Relaxed structures: P63/mmc C(0001) on Fdd2 Au2O3(010)

15 cells of C(0001) on 4 of Au2O3(010), with [11-20] along [001]; the film is strained by +4.4% and −0.9% in the plane and +0.4% along its normal. The learned potential PET-MAD placed the film on the substrate, for up to three pairs of terminations. DFT then relaxed up to 6 Å on each side of the interface, with the rest of the substrate held and the rest of the film rigid, and the same atoms of each slab alone.

The interface (Au56C120O84), relaxed in r2SCAN+rVV10:
260
Lattice="7.6936 0 0 -3.8468 10.5419 0 0 0 48" pbc="T T F"
O -0.831 2.662 6.742
O 3.016 2.662 6.742
O -2.754 7.933 6.742
O 1.093 7.933 6.742
Au 0.563 1.391 7.256
Au 4.41 1.391 7.256
Au -1.361 6.662 7.256
Au 2.486 6.662 7.256
O -0.004 5.267 7.522
O 3.843 5.267 7.522
O -1.927 10.538 7.522
O 1.919 10.538 7.522
Au -1.159 3.848 8.26
Au 2.688 3.848 8.26
Au -3.083 9.119 8.26
Au 0.764 9.119 8.26
O 1.327 2.453 8.882
O 5.174 2.453 8.882
O -0.597 7.724 8.882
O 3.25 7.724 8.882
O -1.467 5.088 9.897
O 2.38 5.088 9.897
O -3.391 10.359 9.897
O 0.456 10.359 9.897
Au 1.875 1.235 10.38
Au 5.722 1.235 10.38
Au -0.048 6.506 10.38
Au 3.799 6.506 10.38
O -0.716 2.629 10.969
O 3.131 2.629 10.969
O -2.639 7.9 10.969
O 1.208 7.9 10.969
Au 1.897 4.037 11.541
Au 5.744 4.037 11.541
Au -0.026 9.308 11.541
Au 3.821 9.308 11.541
O 2.405 0.192 12.017
O 6.252 0.192 12.017
O 0.482 5.463 12.017
O 4.329 5.463 12.017
O 1.444 2.827 13.116
O 5.29 2.827 13.116
O -0.48 8.098 13.116
O 3.367 8.098 13.116
Au 2.864 1.401 13.586
Au 6.711 1.401 13.586
Au 0.94 6.672 13.586
Au 4.787 6.672 13.586
O 0.26 0 14.174
O 4.107 0 14.174
O -1.663 5.271 14.174
O 2.184 5.271 14.174
Au 0.94 3.87 14.762
Au 4.787 3.87 14.762
Au -0.983 9.141 14.762
Au 2.864 9.141 14.762
O -0.48 2.444 15.232
O 3.367 2.444 15.232
O -2.403 7.715 15.232
O 1.444 7.715 15.232
O 0.482 5.079 16.331
O 4.329 5.079 16.331
O -1.442 10.35 16.331
O 2.405 10.35 16.331
Au -0.021 1.234 16.802
Au 3.825 1.234 16.802
Au -1.945 6.505 16.802
Au 1.902 6.505 16.802
O 1.222 2.635 17.389
O 5.069 2.635 17.389
O -0.701 7.907 17.389
O 3.146 7.907 17.389
Au -0.022 4.037 17.977
Au 3.825 4.037 17.977
Au -1.945 9.307 17.977
Au 1.902 9.307 17.977
O 0.482 0.192 18.448
O 4.329 0.192 18.448
O -1.442 5.463 18.448
O 2.405 5.463 18.448
O -0.48 2.827 19.547
O 3.367 2.827 19.547
O -2.403 8.098 19.547
O 1.444 8.098 19.547
Au 0.94 1.401 20.017
Au 4.787 1.401 20.017
Au -0.983 6.672 20.017
Au 2.864 6.672 20.017
O 2.184 0 20.605
O 6.031 0 20.605
O 0.26 5.271 20.605
O 4.107 5.271 20.605
Au -0.983 3.87 21.192
Au 2.864 3.87 21.192
Au -2.907 9.141 21.192
Au 0.94 9.141 21.192
O 1.444 2.444 21.663
O 5.29 2.444 21.663
O -0.48 7.715 21.663
O 3.367 7.715 21.663
O -1.442 5.079 22.762
O 2.405 5.079 22.762
O -3.365 10.35 22.762
O 0.482 10.35 22.762
Au 1.888 1.238 23.243
Au 5.739 1.232 23.235
Au -0.031 6.504 23.238
Au 3.816 6.5 23.24
O -0.728 2.645 23.807
O 3.117 2.649 23.811
O -2.65 7.915 23.797
O 1.188 7.921 23.803
Au 1.869 4.043 24.392
Au 5.714 4.037 24.39
Au -0.063 9.312 24.386
Au 3.792 9.304 24.383
O 2.386 0.195 24.887
O 6.231 0.184 24.874
O 0.462 5.463 24.885
O 4.312 5.453 24.888
O 1.364 2.822 25.908
O 5.209 2.825 25.91
O -0.595 8.085 25.887
O 3.272 8.066 25.882
Au 2.731 1.435 26.5
Au 6.583 1.433 26.48
Au 0.782 6.721 26.493
Au 4.64 6.7 26.499
O 0.067 0.001 27.149
O 3.897 0.008 27.2
O -1.873 5.292 27.215
O 1.962 5.317 27.199
Au -1.306 9.162 27.545
Au 2.546 9.171 27.511
Au 0.647 3.895 27.555
Au 4.501 3.872 27.585
O -0.726 2.556 28.011
O 3.102 2.563 28.029
O -2.71 7.862 28.009
O 1.126 7.892 27.997
C -0.557 3.955 30.624
C 2.009 3.954 30.617
C 4.57 3.957 30.592
C 0.725 4.656 30.595
C 3.285 4.656 30.6
C 5.855 4.656 30.611
C -1.84 6.069 30.631
C 0.727 6.071 30.627
C 3.288 6.071 30.633
C -0.556 6.762 30.649
C 0.725 0.438 30.672
C 3.295 0.437 30.685
C 5.857 0.436 30.682
C 3.295 1.85 30.675
C 5.854 1.849 30.673
C 0.726 1.852 30.675
C -0.558 2.542 30.668
C 2.009 2.542 30.661
C 4.574 2.541 30.655
C 2.006 6.764 30.655
C 4.569 6.762 30.66
C -0.553 8.177 30.684
C 2.009 8.175 30.7
C 4.572 8.176 30.692
C -1.84 8.868 30.683
C 0.728 8.87 30.696
C 3.291 8.869 30.698
C -1.837 10.288 30.674
C 0.728 10.285 30.685
C 3.293 10.287 30.684
C 3.305 3.05 34.048
C 0.74 3.052 34.047
C 5.869 3.05 34.048
C 0.743 4.467 34.042
C 3.308 4.465 34.04
C 5.872 4.465 34.043
C -0.541 5.159 34.042
C 2.025 5.16 34.04
C 4.588 5.16 34.041
C -0.543 6.573 34.047
C 2.022 6.574 34.046
C 4.586 6.575 34.047
C 0.738 0.249 34.059
C 3.303 0.246 34.058
C 5.867 0.245 34.059
C 2.021 0.942 34.057
C 4.585 0.94 34.057
C 7.148 0.941 34.057
C -0.541 2.357 34.051
C 2.022 2.358 34.051
C 4.588 2.354 34.052
C -1.826 7.267 34.051
C 0.739 7.266 34.05
C 3.304 7.266 34.051
C -1.826 8.682 34.058
C 0.74 8.681 34.06
C 3.304 8.681 34.058
C -3.109 9.376 34.06
C -0.543 9.373 34.061
C 2.021 9.373 34.061
C 0.766 0.272 37.421
C 3.331 0.272 37.421
C 5.896 0.272 37.421
C 0.766 1.684 37.421
C 3.331 1.684 37.421
C 5.896 1.684 37.421
C -0.516 2.38 37.421
C 2.049 2.38 37.421
C 4.613 2.38 37.421
C -0.516 3.793 37.421
C 2.049 3.793 37.421
C 4.613 3.793 37.421
C 0.766 4.489 37.421
C 3.331 4.489 37.421
C 5.896 4.489 37.421
C -1.798 5.901 37.421
C 0.766 5.901 37.421
C 3.331 5.901 37.421
C -0.516 6.597 37.421
C 2.049 6.597 37.421
C 4.613 6.597 37.421
C -0.516 8.009 37.421
C 2.049 8.009 37.421
C 4.613 8.009 37.421
C -1.798 8.705 37.421
C 0.766 8.705 37.421
C 3.331 8.705 37.421
C -1.798 10.118 37.421
C 0.766 10.118 37.421
C 3.331 10.118 37.421
C 0.751 0.153 40.974
C 3.315 0.153 40.974
C 5.88 0.153 40.974
C 2.033 0.849 40.975
C 4.598 0.849 40.975
C 7.162 0.849 40.975
C -0.532 2.262 40.974
C 2.033 2.262 40.974
C 4.597 2.262 40.974
C 0.751 2.958 40.975
C 3.315 2.958 40.975
C 5.88 2.958 40.975
C 0.751 4.37 40.974
C 3.315 4.37 40.974
C 5.88 4.37 40.974
C -0.531 5.066 40.975
C 2.033 5.066 40.975
C 4.598 5.066 40.975
C -0.532 6.479 40.974
C 2.033 6.479 40.974
C 4.597 6.479 40.974
C -1.814 7.174 40.975
C 0.751 7.174 40.975
C 3.315 7.174 40.975
C -1.814 8.587 40.974
C 0.751 8.587 40.974
C 3.315 8.587 40.974
C -3.096 9.283 40.975
C -0.531 9.283 40.975
C 2.033 9.283 40.975
